Relaxed structures: CrIr on amorphous HfSiO4

The learned potential PET-MAD made the oxide and the electrode by melting and quenching. DFT then relaxed the atoms toward forces of 0.1 eV/Å.

A periodic stack of oxide and electrode (Cr47Hf19Ir46O76Si19), relaxed in r2SCAN:
207
Lattice="10.5 0 0 0 10.5 0 0 0 27.1047" pbc="T T T"
O 0.974 0.906 0.172
O 6.95 2.42 0.164
Si 10.03 1.736 0.274
O 2.083 8.96 0.378
O 5.787 9.188 0.381
Hf 5.863 0.866 0.925
Hf 10.383 8.22 0.913
Si 7.102 8.328 0.914
O 4.122 6.662 1.023
O 8.545 9.082 1.02
O 0.529 6.358 1.086
O 6.087 4.922 1.348
O 3.805 0.907 1.371
O 9.462 1.807 1.773
O 3.516 4.161 1.782
O 9.058 4.593 1.784
Si 4.605 5.375 1.847
Hf 7.356 3.573 1.97
Hf 2.148 10.295 1.956
Si 10.126 5.676 2.248
O 7.124 0.346 2.267
O 5.646 2.365 2.347
O 0.249 9.653 2.318
O 6.754 7.708 2.377
O 9.299 7.082 2.61
Hf 3.78 2.488 2.759
Hf 8.968 0.086 3.022
O 3.085 8.964 3.027
O 4.676 5.726 3.414
O 2.162 1.166 3.472
Si 7.956 7.581 3.469
O 0.489 5.324 3.568
O 7.099 3.996 3.889
O 8.375 8.984 4.05
O 7.648 6.481 4.576
Si 3.125 8.697 4.63
O 9.494 0.829 4.753
O 3.931 2.282 4.75
Si 4.344 6.046 4.944
Si 2.836 1.131 5.033
O 1.687 8.026 5.039
Si 7.03 5.068 5.076
O 4.291 7.667 5.1
Hf 1.153 6.148 5.206
O 3.43 10.138 5.311
O 2.93 5.412 5.407
O 5.579 5.404 5.761
O 1.709 1.384 6.111
O 7.896 4.565 6.316
Hf 10.332 1.152 6.48
O 10.035 3.062 6.459
O 10.342 5.691 6.581
Si 9.375 4.431 6.891
Ir 5.262 6.938 8.369
Ir 0.205 9.507 8.428
Ir 5.013 9.821 8.388
O 9.138 4.445 8.502
Cr 7.142 1.584 9.089
Cr 8.556 10.112 9.248
Ir 4.562 1.74 9.334
Ir 10.307 1.38 9.46
Cr 5.127 4.182 9.588
Cr 10.095 5.64 9.554
Ir 2.335 0.236 9.717
Ir 3.248 5.747 9.681
Ir 7.238 5.699 9.683
Cr 6.655 8.368 9.72
Ir 3.594 8.339 9.773
Ir 9.011 7.75 10.046
Cr 8.502 3.445 10.072
Ir 1.141 7.67 10.144
Cr 6.214 0.079 10.241
Ir 2.318 3.022 10.186
Cr 5.274 6.676 10.764
Cr 10.292 9.748 10.829
Ir 6.201 2.653 11.209
Ir 1.277 5.223 11.22
Ir 8.474 1.236 11.291
Cr 10.278 3.244 11.276
Cr 9.179 5.53 11.514
Ir 1.114 1.257 11.797
Ir 3.671 1.472 11.818
Ir 3.958 4.503 11.89
Cr 6.673 4.819 11.862
Cr 4.986 8.681 11.855
Cr 7.943 9.336 11.917
Cr 2.928 6.983 12.049
Cr 7.398 7.244 12.013
Ir 2.491 9.449 12.112
Cr 10.389 7.332 12.264
Ir 6.004 0.47 12.613
Cr 8.487 3.187 12.855
Cr 2.15 3.18 12.988
Cr 10.193 10.15 12.993
Ir 5.342 6.385 13.341
Ir 10.473 4.705 13.535
Cr 2.156 5.763 13.676
Cr 8.246 0.528 13.824
Ir 8.063 5.698 13.842
Ir 6.419 2.983 13.962
Ir 6.302 8.746 13.982
Cr 3.997 10.297 13.981
Cr 4.109 2.11 14.148
Ir 10.313 2.137 14.11
Cr 3.6 8.081 14.052
Ir 1.098 8.484 14.201
Cr 1.889 0.575 14.272
Ir 8.915 8.283 14.26
Ir 4.093 4.475 14.652
Cr 6.049 0.795 15.216
Ir 2.055 2.891 15.437
Cr 6.38 4.979 15.437
Ir 10.41 6.411 15.478
Ir 10.194 10.376 15.581
Cr 9.095 4.159 15.709
Cr 5.275 7.004 15.811
Ir 2.679 6.527 15.875
Ir 8.287 1.768 16.02
Cr 7.565 9.563 15.973
Cr 7.791 6.697 16.091
Ir 4.875 9.348 16.139
Cr 2.362 9.217 16.207
Cr 3.582 1.072 16.36
Ir 5.414 2.917 16.506
Ir 0.934 4.634 17.247
Cr 4.218 5.059 17.238
Ir 9.319 8.277 17.18
Ir 0.787 1.609 17.3
Cr 7.606 4.171 17.325
Cr 6.18 0.573 17.469
Cr 9.24 5.733 17.61
Cr 1.167 7.213 17.614
Cr 8.934 0.128 17.779
Cr 6.709 8.627 17.765
Ir 6.268 6.046 17.938
Ir 3.051 3.057 18.022
Ir 3.944 7.6 17.954
Ir 0.83 9.578 18.085
Cr 3.396 9.978 18.069
Cr 9.772 3.135 18.213
Ir 7.503 2.142 18.682
Cr 2.527 5.723 18.661
Cr 4.741 1.496 19.042
Cr 5.513 3.345 19.055
Ir 1.997 0.977 19.44
Cr 1.146 3.228 19.611
O 6.95 8.872 19.711
Ir 9.799 1.245 19.821
O 6.523 6.147 19.935
Hf 7.287 0.205 20.631
O 2.658 5.968 20.623
O 5.146 0.636 20.745
Si 6.851 7.57 20.654
O 5.537 3.947 20.925
Hf 4.697 5.908 20.959
O 0.123 8.834 21.091
O 0.073 6.205 21.182
O 8.319 7.245 21.191
O 2.686 10.398 21.442
O 1.299 3.937 21.514
Si 1.462 5.554 21.646
O 5.544 7.622 21.587
Si 9.812 7.553 21.575
Si 4.002 0.771 21.892
O 7.189 1.825 21.871
Si 6.544 3.34 22.057
O 3.446 2.248 22.223
O 7.989 4.101 22.188
Hf 9.136 2.468 22.345
O 7.765 9.524 22.283
O 0.536 1.543 22.413
Hf 0.944 10.093 22.36
O 4.38 5.542 22.845
O 1.713 6.044 23.159
O 9.676 7.897 23.242
O 4.63 0.179 23.293
Hf 1.898 2.836 23.313
O 5.807 3.181 23.464
Si 8.098 8.562 23.537
O 10.29 3.457 23.916
O 7.333 7.21 23.909
O 1.648 8.965 23.881
O 8.189 1.7 24.257
O 10.413 0.218 24.427
O 2.534 1.168 24.575
Hf 3.807 5.467 24.667
Hf 0.83 7.128 24.654
Si 4.077 0.553 24.762
O 2.642 3.92 24.751
O 8.098 9.535 24.836
Si 8.909 0.43 24.991
Hf 6.537 2.863 25.267
Si 9.74 4.127 25.311
O 8.083 4.322 25.332
O 10.262 5.643 25.397
O 5.088 7.074 25.45
Hf 6.876 6.134 25.47
O 5.476 4.584 25.581
O 2.573 6.899 25.618
O 3.608 9.772 25.65
O 5.183 1.318 25.678
Hf 1.487 10.085 25.684
O 0.109 8.506 26.025
O 9.002 0.762 26.553
O 10.147 3.142 26.55
Hf 3.951 8.015 26.771
O 7.469 7.112 27.003

A periodic stack of oxide and electrode (Cr47Hf19Ir46O76Si19), relaxed in r2SCAN:
207
Lattice="10.5 0 0 0 10.5 0 0 0 27.114" pbc="T T T"
Hf 9.756 4.233 0.062
O 8.637 0.485 0.272
O 1.171 3.812 0.332
O 2.333 9.945 0.305
O 3.591 4.8 0.418
O 1.563 7.083 0.356
O 4.976 0.323 0.487
O 7.256 8.347 0.927
Si 2.6 3.69 1.037
O 3.195 2.12 1.079
Hf 0.954 8.902 1.139
Hf 5.437 8.92 1.078
Hf 8.381 6.846 1.489
Si 9.311 1.047 1.621
O 9.477 2.644 1.569
O 5.67 3.323 1.923
O 0.203 0.265 1.961
O 9.425 5.072 1.998
O 6.758 5.826 2.057
Hf 4.862 1.628 2.281
O 4.228 8.003 2.398
O 2.503 3.985 2.632
O 9.791 7.979 2.572
O 6.038 10.422 2.684
Si 6.231 4.536 2.877
O 8.456 0.812 2.979
O 2.048 9.348 3.064
Hf 9.406 3.747 3.525
O 7.465 3.814 3.622
Si 3.3 8.407 3.611
Si 7.289 10.421 3.719
O 5.07 4.989 3.945
O 7.744 8.874 3.919
Hf 0.936 0.331 4
O 0.817 2.42 3.964
Si 1.773 3.814 4.042
Si 9.281 8.355 4.113
O 4.605 1.714 4.211
O 0.625 4.932 4.264
O 2.601 7.232 4.501
O 4.145 9.315 4.661
O 10.108 9.621 4.685
O 7.051 0.681 5.101
O 9.295 7.064 5.057
O 2.904 3.893 5.179
Si 4.386 4.596 5.362
O 9.198 4.001 5.523
O 2.064 0.148 5.573
Hf 5.647 1.689 6.019
Si 3.366 9.825 5.988
Hf 10.047 5.589 6.144
Si 2.787 6.947 6.104
O 5.335 3.617 6.193
O 4.053 5.951 6.243
O 4.361 0.298 6.796
O 1.433 6.353 6.771
O 3.045 8.43 6.809
Ir 8.872 7.647 8.258
Ir 9.443 10.31 8.471
Ir 7.093 1.266 8.585
Cr 4.543 0.079 8.727
Ir 9.231 5.05 8.757
Cr 1.079 6.546 8.788
Ir 7.219 3.676 9.198
Ir 3.225 4.916 9.152
Ir 2.676 8.857 9.197
Cr 7.341 9.163 9.182
Ir 1.974 2.511 9.425
Cr 0.262 8.438 9.545
Ir 4.627 2.456 9.659
Ir 9.742 2.532 9.759
Cr 6.95 6.466 9.794
Cr 0.832 4.61 9.948
Ir 5.197 8.525 9.913
Cr 0.643 0.376 10.179
Cr 5.425 4.78 10.315
Cr 5.894 0.44 10.43
Cr 3.059 0.561 10.447
Cr 3.186 6.82 10.449
Cr 9.255 6.701 10.48
Ir 8.552 0.193 10.816
Ir 3.207 3.91 11.521
Ir 6.502 2.93 11.568
Ir 1.049 6.621 11.624
Ir 7.377 8.308 11.565
Ir 1.846 9.092 11.615
Ir 9.796 4.442 11.827
Cr 7.364 5.529 11.78
Cr 9.792 8.747 11.756
Ir 1.234 2.173 11.9
Ir 5.045 6.742 11.944
Cr 4.376 1.695 12.143
Cr 8.849 2.195 12.068
Cr 4.366 9.54 12.051
Ir 6.584 0.358 12.734
Cr 10.405 0.137 12.762
Cr 9.115 6.738 12.865
Cr 5.188 4.344 13.24
Cr 2.761 5.547 13.17
Cr 2.154 0.363 13.376
Cr 3.275 8.217 13.605
Ir 7.889 3.907 13.747
Cr 0.164 2.93 13.938
Cr 0.675 8.333 13.865
Ir 5.838 8.641 13.896
Ir 3.089 2.858 13.983
Ir 0.402 5.417 13.951
Cr 5.965 2.385 14.062
Ir 8.565 9.115 14.133
Cr 4.244 0.213 14.277
Ir 8.587 1.286 14.284
Ir 7.421 6.554 14.523
Ir 4.665 6.407 14.58
Cr 0.086 10.445 15.233
Cr 6.502 0.104 15.327
Ir 2.202 6.577 15.445
Cr 9.767 7.214 15.387
Ir 2.286 9.326 15.553
Cr 2.131 1.326 15.725
Cr 3.744 4.384 15.728
Cr 1.326 3.91 15.757
Ir 6.251 4.535 15.866
Ir 9.208 4.457 15.917
Ir 4.775 1.97 16.127
Cr 10.097 2.097 16.052
Cr 4.621 8.671 16.102
Cr 7 8.338 16.264
Cr 7.485 2.38 16.407
Ir 8.579 10.396 16.776
Cr 7.983 6.276 17.108
Cr 4.941 6.631 17.099
Ir 0.083 8.669 17.135
Ir 0.238 6.062 17.315
Cr 6.087 0.315 17.475
Ir 3.497 0.024 17.682
Ir 0.757 0.785 17.657
Ir 2.654 5.231 17.748
Ir 2.736 2.638 17.75
Cr 2.476 7.882 17.802
Ir 0.309 3.489 17.948
Cr 8.701 1.912 18.014
Cr 5.014 4.048 18.034
Ir 7.465 4.119 18.275
Cr 7.978 8.585 18.273
Ir 5.289 8.704 18.454
Cr 4.942 2.295 18.796
Cr 9.168 6.896 18.871
Ir 6.594 6.574 19.058
Cr 2.751 8.805 19.341
Ir 4.057 6.492 19.392
O 0.329 0.875 20.156
O 1.073 8.794 20.412
O 10.478 3.635 20.505
O 7.926 4.141 20.576
O 4.802 2.658 20.776
O 9.73 6.203 20.775
Hf 5.88 4.498 21.021
Si 0.55 2.238 21.099
Si 0.378 10.078 21.128
Si 9.333 4.635 21.161
O 2.145 2.39 21.277
O 9.484 9.294 21.546
O 4.339 5.654 21.702
Si 3.653 2.1 21.815
Hf 0.447 7.434 21.945
O 3.792 0.509 22.101
O 10.123 1.771 22.35
O 2.376 8.012 22.414
O 1.174 10.31 22.547
O 9.498 4.58 22.794
O 1.301 5.693 22.763
O 6.583 4.372 22.869
O 6.856 10.49 23.129
O 3.85 2.966 23.163
Hf 3.293 6.385 23.166
O 7.225 7.636 23.196
Hf 8.401 9.211 23.219
Hf 3.123 9.707 23.388
Si 0.383 4.622 23.677
O 10.047 7.814 23.714
O 4.584 7.994 23.741
O 1.128 3.222 23.781
Hf 0.533 1.349 24.115
Si 6.092 7.705 24.363
Si 6.235 0.076 24.62
O 9.306 10.462 24.611
Si 3.798 3.439 24.72
O 3.435 5.058 24.731
O 2.071 0.15 24.805
O 4.623 0.2 24.771
Hf 6.755 4.468 24.812
O 2.159 7.272 24.956
O 0.11 5.197 25.156
O 6.099 6.315 25.167
O 6.611 9.049 25.199
O 5.288 3.327 25.328
O 7.138 1.155 25.443
O 2.845 2.528 25.613
O 9.898 2.049 25.697
Hf 0.228 7.261 25.67
Si 8.709 0.937 25.835
O 8.134 3.94 26.069
Hf 3.362 0.779 26.466
Hf 3.238 6.473 26.532
O 10.275 8.863 26.709
O 4.508 7.893 26.78
O 9.292 6.32 26.914

A periodic stack of oxide and electrode (Cr47Hf19Ir46O76Si19), relaxed in r2SCAN:
207
Lattice="10.5 0 0 0 10.5 0 0 0 26.6153" pbc="T T T"
O 5.891 9.37 0.075
Hf 1.552 2.087 0.265
O 3.192 5.303 0.358
O 10.104 1.856 0.469
Hf 10.451 6.216 0.777
Si 2.345 8.865 0.784
O 8.359 9.621 1.013
O 5.502 6.944 1.129
O 1.381 7.613 1.077
Si 5.337 8.537 1.366
O 1.563 10.236 1.397
O 3.758 8.811 1.625
O 8.979 6.976 1.742
Hf 4.316 5.589 1.827
O 2.53 2.467 1.985
O 7.885 2.89 1.977
O 0.381 4.771 2.113
O 5.036 3.578 2.253
Hf 8.45 8.596 2.724
O 6.253 8.937 2.653
O 4.74 1.097 2.83
Si 3.852 2.425 2.838
Si 6.638 3.573 2.776
Si 0.87 10.243 2.937
O 6.784 5.181 3.024
O 0.1 1.142 3.201
O 10.299 9.076 3.153
O 3.33 6.179 3.387
Hf 8.835 1.77 3.747
Si 0.184 4.843 3.704
O 7.903 0.061 3.759
O 2.095 10.067 3.986
Hf 5.839 0.048 4.055
O 6.797 2.711 4.121
O 9.093 4.734 4.103
O 3.53 2.947 4.341
Si 7.738 5.651 4.326
O 0.805 6.219 4.269
O 0.911 3.6 4.492
O 7.945 7.249 4.491
Si 2.37 6.35 4.693
O 4.525 9.259 4.679
Si 2.98 9.301 5.097
Si 2.334 3.538 5.308
O 2.492 7.789 5.387
O 6.934 5 5.599
O 8.746 1.959 5.685
O 2.708 5.082 5.667
O 5.723 1.077 5.776
Hf 6.851 2.92 6.287
O 2.902 10.17 6.486
O 2.335 2.518 6.566
Cr 7.826 7.69 6.708
Hf 4.128 1.319 7.09
O 5.105 3.136 7.23
Cr 7.001 6.195 7.163
Cr 9.26 1.837 7.495
Ir 4.305 8.392 7.829
Cr 1.393 2.35 8.29
Cr 2.196 9.677 8.342
Ir 8.289 3.828 8.434
Ir 9.14 6.409 8.376
Cr 0.234 3.859 8.679
Ir 8.233 9.314 8.772
Ir 10.46 0.415 8.939
Ir 5.708 10.409 8.857
Cr 7.859 1.211 8.998
Ir 4.177 6.034 9.043
Cr 5.385 3.62 9.082
Ir 0.282 8.382 9.128
Ir 1.31 5.913 9.249
Cr 6.084 8.025 9.255
Ir 3.399 1.097 9.622
Ir 6.802 5.701 9.589
Cr 2.847 8.055 9.709
Ir 2.87 3.733 9.806
Cr 9.587 2.41 10.284
Ir 5.699 1.803 10.578
Ir 9.511 4.98 10.601
Ir 8.609 7.511 10.729
Cr 1.842 9.887 10.682
Cr 7.545 3.462 10.777
Ir 1.294 1.829 10.974
Cr 5.216 7.335 11.144
Cr 9.55 9.906 11.071
Ir 4.994 4.805 11.225
Cr 2.878 6.036 11.159
Cr 4.454 9.82 11.19
Cr 0.746 7.401 11.284
Ir 6.995 9.454 11.312
Cr 1.16 4.655 11.765
Ir 7.902 1.325 11.851
Cr 3.695 2.459 11.941
Ir 7.272 5.562 12.344
Cr 3.273 8.392 12.439
Cr 9.275 3.458 12.797
Ir 9.695 6.132 12.93
Ir 6.093 3.291 13.024
Cr 8.786 8.63 12.999
Ir 0.847 9.083 12.959
Ir 5.53 0.68 13.081
Ir 10.097 0.882 13.09
Ir 2.854 0.404 13.192
Ir 3.495 4.561 13.347
Ir 6.081 7.974 13.307
Ir 1.391 2.76 13.418
Ir 1.757 6.507 13.447
Cr 7.766 1.754 14.245
Cr 4.131 2.378 14.377
Cr 5.988 5.584 14.437
Cr 7.369 9.883 14.418
Cr 4.529 9.455 14.518
Cr 8.257 4.553 14.639
Ir 4.008 6.933 14.591
Cr 8.079 7.158 14.608
Cr 0.232 4.793 14.68
Cr 10.459 7.556 14.809
Cr 9.886 9.741 15.087
Ir 9.913 2.56 15.234
Ir 2.207 8.922 15.233
Cr 1.112 0.837 15.325
Ir 6.25 3.175 15.645
Cr 2.137 3.481 15.651
Cr 3.281 0.707 15.827
Cr 4.139 4.636 15.752
Cr 5.586 0.616 15.893
Ir 5.99 8.065 16.067
Ir 1.802 6.042 16.172
Cr 6.942 5.749 16.433
Ir 8.087 0.835 16.5
Ir 9.373 6.019 16.537
Ir 8.393 8.626 16.703
Cr 4.156 2.662 17.122
Ir 8.412 3.57 17.114
Cr 0.396 4.022 17.08
Cr 4.258 6.44 17.064
Ir 0.337 8.272 17.091
Cr 4.213 9.293 17.329
Ir 10.395 0.421 17.353
Cr 2.059 9.971 17.525
Ir 1.869 2.033 17.599
Cr 6.512 9.826 17.739
Ir 5.594 4.449 17.905
Ir 6.257 1.883 17.97
Cr 2.942 4.686 18.056
Ir 2.552 7.535 18.191
Cr 4.142 0.517 18.383
O 2.469 4.854 19.804
Si 1.621 6.458 20.13
O 0.605 7.802 20.099
O 6.693 9.582 20.254
O 3.958 0.154 20.395
O 9.342 9.583 20.645
O 0.352 5.377 20.67
O 1.384 10.194 20.909
O 2.245 2.255 20.975
O 8.085 7.244 21.036
Si 7.972 8.862 21.049
Si 5.176 9.617 20.977
O 4.767 8.084 21.091
Si 0.299 9.012 21.113
Si 2.581 0.709 21.211
O 7.349 4.375 21.199
Hf 8.925 5.434 21.406
Hf 1.984 4.164 21.687
O 2.308 6.585 21.682
O 3.984 4.735 21.982
O 8.531 1.196 22.43
O 9.975 3.66 22.401
O 5.337 10.29 22.443
Hf 5.812 4.114 22.458
Hf 4.22 6.891 22.59
O 0.226 8.387 22.62
O 7.678 9.126 22.662
O 2.883 0.584 22.859
Si 9.561 2.211 23.049
O 6.363 2.389 23.043
O 6.055 6.013 23.098
O 2.956 8.527 23.169
O 0.425 1.377 23.25
Hf 6.916 0.595 23.44
O 1.214 5.217 23.426
O 8.785 5.926 23.399
O 2.457 3.058 23.546
Hf 1.446 7.254 23.729
Hf 7.306 7.472 23.749
Si 1.924 1.556 23.785
O 5.419 8.268 24.071
O 3.276 6.324 24.336
Hf 4.016 9.675 24.378
O 9.066 2.821 24.526
O 4.929 3.866 24.495
Hf 10.078 4.73 24.514
O 5.044 0.966 24.795
Hf 3.012 4.488 25.113
O 7.713 0.219 25.271
O 2.015 0.965 25.267
O 0.285 6.556 25.339
Si 5.093 2.49 25.44
O 7.874 8.072 25.503
O 1.161 3.764 25.784
O 2.789 8.986 25.846
O 3.684 2.734 26.234
O 6.481 2.663 26.247
Si 7.512 9.467 26.28
O 9.143 4.687 26.385
Hf 8.487 2.793 26.529

A periodic stack of oxide and electrode (Cr47Hf19Ir46O76Si19), relaxed in r2SCAN:
207
Lattice="10.5 0 0 0 10.5 0 0 0 26.6431" pbc="T T T"
O 8.774 1.985 0.142
O 3.207 10.495 0.164
Si 10.364 2.084 0.379
O 9.571 6.921 0.54
O 0.557 0.64 0.613
O 6.174 2.397 0.601
O 7.977 4.403 0.82
O 6.87 7.63 0.912
Si 7.669 2.841 0.973
O 1.598 4.875 0.985
O 9.326 9.384 1.304
O 3.338 2.329 1.537
Hf 0.877 6.715 1.464
O 3.159 6.67 1.567
O 1.483 9.015 1.697
Si 3.017 9.824 1.651
O 0.11 2.796 1.847
Hf 8.138 6.098 1.839
O 4.31 8.922 1.832
Si 0.157 10.087 1.779
Hf 2.131 3.506 2.364
O 7.97 2.29 2.56
O 6.642 10.419 2.611
O 9.944 5.98 2.833
O 2.949 0.337 2.902
O 10.488 0.264 3.242
Si 3.341 6.289 3.173
Hf 5.68 8.698 3.192
O 3.45 4.68 3.257
O 7.236 5.061 3.311
O 7.609 7.699 3.308
Si 6.949 1.26 3.39
O 1.734 6.61 3.609
O 4.563 7.075 3.834
Hf 9.947 2.183 3.861
O 5.767 2.021 4.112
O 1.235 3.059 4.092
Si 3.388 0.074 4.476
O 8.111 0.933 4.599
O 4.795 9.794 4.559
O 9.251 4.03 4.712
Si 7.746 4.748 4.78
Hf 0.127 5.951 4.823
Si 8.276 7.791 4.76
O 9.878 8.112 4.852
O 2.193 9.598 4.933
O 3.425 1.475 5.315
O 8.324 6.255 5.382
O 7.372 8.961 5.459
Hf 0.411 9.815 5.628
O 0.286 1.414 5.663
O 6.69 4.007 5.71
Si 7.734 0.009 5.942
O 1.259 4.825 5.92
Hf 5.37 2.534 6.038
Hf 1.909 2.845 6.12
O 6.476 0.749 6.615
O 3.752 3.634 6.571
O 9.096 10.365 6.748
Ir 4.946 7.305 7.182
Ir 0.834 5.896 7.687
Cr 10.37 1.004 7.888
Ir 1.505 9.171 7.896
Cr 2.869 7.054 8.011
Ir 8.97 3.704 8.306
Ir 2.388 1.061 8.379
Cr 9.416 7.619 8.35
Cr 3.658 3.646 8.472
Ir 4.118 9.576 8.528
Cr 6.145 0.609 8.565
Ir 1.04 3.361 8.688
Ir 6.37 3.427 8.723
Cr 5.064 5.643 8.873
Ir 7.544 5.796 9.175
Ir 6.287 8.109 9.295
Cr 4.521 1.587 9.536
Cr 9.593 1.832 9.683
Cr 2.624 5.125 9.685
Ir 10.173 9.81 9.661
Cr 10.064 5.387 9.799
Ir 0.935 7.448 9.829
Cr 7.746 10.088 10.154
Ir 3.719 7.577 10.266
Cr 8.847 7.744 10.315
Cr 2.276 9.713 10.317
Cr 1.305 1.481 10.486
Cr 6.965 1.7 10.509
Cr 8.215 3.79 10.619
Ir 4.84 3.878 10.798
Cr 5.221 9.96 10.77
Cr 5.552 6.217 11.222
Ir 0.459 3.83 11.348
Cr 3.383 0.245 11.838
Ir 7.997 5.862 11.819
Ir 2.822 2.731 11.932
Ir 6.767 8.449 11.905
Cr 10.317 6.681 12.031
Ir 9.398 1.658 12.104
Ir 3.178 5.59 12.065
Cr 5.196 1.776 12.167
Ir 1.942 8.049 12.221
Ir 9.333 9.434 12.215
Cr 7.2 3.13 12.633
Ir 1.043 0.118 12.707
Cr 7.39 0.406 12.662
Cr 4.4 7.8 12.724
Cr 9.224 4.081 13.075
Ir 4.908 4.153 13.423
Cr 5.275 10.159 13.428
Ir 0.909 5.352 13.716
Ir 6.362 6.494 13.675
Ir 0.842 2.63 13.909
Cr 3.105 9.521 13.924
Cr 3.53 1.8 14.013
Cr 7.849 8.64 14.043
Cr 0.217 8.374 14.062
Ir 8.977 6.351 14.304
Ir 6.177 1.821 14.534
Ir 2.732 7.032 14.637
Cr 8.692 2.105 14.734
Cr 9.662 10.482 14.704
Cr 2.822 4.378 14.858
Ir 7.252 4.275 14.973
Ir 1.62 0.436 15.243
Ir 5.107 8.3 15.204
Cr 7.003 10.235 15.31
Cr 10.051 4.096 15.421
Cr 4.785 5.709 15.394
Cr 0.424 6.906 15.815
Ir 4.321 0.291 15.95
Cr 4.716 3.124 15.876
Cr 2.475 2.571 16.181
Cr 6.794 6.683 16.221
Cr 2.693 8.883 16.289
Ir 8.536 8.349 16.364
Cr 0.038 2.057 16.559
Ir 0.31 9.373 16.801
Ir 8.64 0.485 16.927
Cr 8.215 3.015 16.879
Ir 8.811 5.515 16.969
Cr 3.357 4.935 17.153
Cr 6.255 9.377 17.186
Ir 6.231 1.696 17.274
Ir 0.921 4.505 17.419
Ir 6.076 4.575 17.371
Ir 2.193 6.948 17.644
Ir 4.868 7.066 17.573
Ir 2.035 0.753 17.832
Cr 10.353 6.966 18
Ir 3.93 2.913 18.168
Ir 3.91 9.354 18.21
Cr 1.532 2.791 18.833
O 10.236 8.094 19.605
O 7.932 9.467 19.961
O 6.401 1.108 20.089
O 4.468 2.924 20.281
Si 9.382 9.18 20.536
O 1.549 3.058 20.724
Si 6.759 10.213 20.817
Si 5.865 2.4 20.913
O 0.253 5.72 20.858
O 5.456 9.228 20.87
Si 0.363 7.288 20.967
O 10.282 10.355 21.108
O 7.029 3.46 21.227
O 1.569 8.121 21.552
Hf 3.183 2.386 21.839
O 9.486 7.98 21.777
O 2.692 0.491 22.002
O 4.304 7.097 22.137
Hf 0.926 4.453 22.249
O 3.021 4.735 22.168
Si 5.381 8.302 22.22
O 7.342 0.006 22.29
O 5.222 1.949 22.386
O 6.833 7.678 22.452
Hf 1.189 9.93 22.48
Si 4.048 5.709 22.935
Hf 7.101 3.981 23.123
O 10.154 3.2 23.18
O 8.5 5.313 23.302
O 5.396 4.966 23.367
O 5.01 9.351 23.427
O 2.05 2.846 23.495
O 0.797 6.18 23.507
Hf 8.43 7.22 23.473
O 0.529 0.683 23.916
Hf 6.506 0.634 23.997
Si 0.623 2.276 24.111
O 2.099 8.667 24.131
O 7.217 2.431 24.282
O 3.249 6.228 24.339
Si 1.748 7.065 24.436
O 9.59 8.325 24.684
O 4.659 0.866 24.938
Hf 3.778 9.545 25.032
O 7.208 7.204 25.171
O 7.356 10.046 25.392
O 0.554 2.696 25.695
O 3.626 3.72 25.857
O 4.745 8.123 25.88
O 1.669 6.929 26.05
Si 5.987 7.141 26.253
Hf 8.498 8.659 26.274
Hf 3.335 5.562 26.434
O 5.318 5.725 26.536
Hf 4.361 2.092 26.578
